Relaxed structures from a DFT study of the aqueous cleavage of the Ge-H bond of Ge(GeH3)2F-H (a cluster model of germanium) by OH⁻; 3 further explicit waters

They can include metastable forms and fragments. Learned potentials proposed many of the starting structures.

The reactants' complex (1 F, 3 Ge, 14 H and 4 O atoms, charge -1, singlet), relaxed in B3LYP-D4 in a continuum of water:
22
pbc="F F F"
F 1.079 -0.541 -1.674
Ge 2.045 -0.891 -0.138
Ge 1.735 -3.291 0.179
Ge 1.086 0.585 1.556
H 3.462 -0.487 -0.596
O -0.044 2.1 -1.992
O -1.727 -0.947 -0.982
O -2.299 1.61 -0.724
O -2.443 2.448 1.735
H 0.246 -3.574 0.447
H 2.192 -4.056 -1.077
H 2.571 -3.741 1.391
H 1.057 2.038 1.056
H -0.338 0.114 1.897
H 1.971 0.486 2.813
H 0.414 1.244 -1.929
H -1.98 0.029 -0.885
H -0.806 -0.92 -1.287
H -0.925 1.941 -1.522
H -3.078 1.852 -1.244
H -2.399 2.122 0.769
H -1.818 1.88 2.209

The products' complex (1 F, 3 Ge, 14 H and 4 O atoms, charge -1, singlet), relaxed in B3LYP-D4 in a continuum of water:
22
pbc="F F F"
F -2.086 0.455 -0.362
Ge -0.236 -0.687 -0.575
Ge -0.165 -0.603 1.862
Ge -1.653 -2.185 -1.877
H 1.524 2.626 0.863
O 0.299 0.828 -1.47
O 1.482 -1.502 -0.792
O -1.886 2.708 0.94
O 3.324 0.027 0.482
H 0.904 -1.557 2.436
H 0.16 0.827 2.34
H -1.535 -1.003 2.449
H -0.857 -3.372 -2.466
H -2.781 -2.758 -0.993
H -2.305 -1.414 -3.045
H 2.666 -0.533 -0.008
H -0.462 1.429 -1.487
H 1.692 -1.639 -1.729
H 2.149 3.061 0.858
H -1.158 2.559 1.56
H -1.968 1.844 0.451
H 2.89 0.889 0.564

An intermediate (1 F, 3 Ge, 14 H and 4 O atoms, charge -1, singlet), relaxed in B3LYP-D4 in a continuum of water:
22
pbc="F F F"
F -0.118 1.45 1.744
Ge -0.446 -0.527 0.633
Ge 1.909 -0.196 0.116
Ge -0.992 -1.332 2.862
H -1.504 0.318 -0.092
O -0.16 3.091 -0.222
O -0.116 -1.049 -2.856
O -0.82 -2.079 -0.464
O -0.343 1.776 -2.71
H 2.731 -0.113 1.421
H 2.159 1.103 -0.677
H 2.474 -1.372 -0.716
H 0.208 -1.132 3.813
H -1.347 -2.838 2.862
H -2.193 -0.564 3.456
H -0.156 2.471 0.57
H 0.829 -1.236 -2.963
H -0.365 -1.5 -2.003
H -0.966 3.619 -0.125
H -0.256 -2.827 -0.216
H -0.255 0.801 -2.637
H -0.27 2.134 -1.798

An intermediate (1 F, 3 Ge, 14 H and 4 O atoms, charge -1, singlet), relaxed in B3LYP-D4 in a continuum of water:
22
pbc="F F F"
F -2.183 -1.297 0.725
Ge -1.166 -0.261 -0.405
Ge -2.764 0.687 -1.992
Ge 0.68 -1.746 -1.034
H 1.096 0.253 2.179
O -0.641 1.061 0.696
O 3.028 0.818 0.705
O -0.413 -1.656 2.989
O 1.318 2.613 -0.652
H -3.826 1.483 -1.214
H -3.427 -0.459 -2.776
H -2.006 1.614 -2.957
H 0.148 -2.799 -2.023
H 1.775 -0.905 -1.712
H 1.243 -2.437 0.218
H 0.517 2.206 -0.259
H 2.263 0.56 1.313
H -1.105 -1.656 2.304
H 3.138 0.049 0.123
H 0.196 -0.92 2.698
H 2.032 2.06 -0.264
H 0.095 0.732 1.337
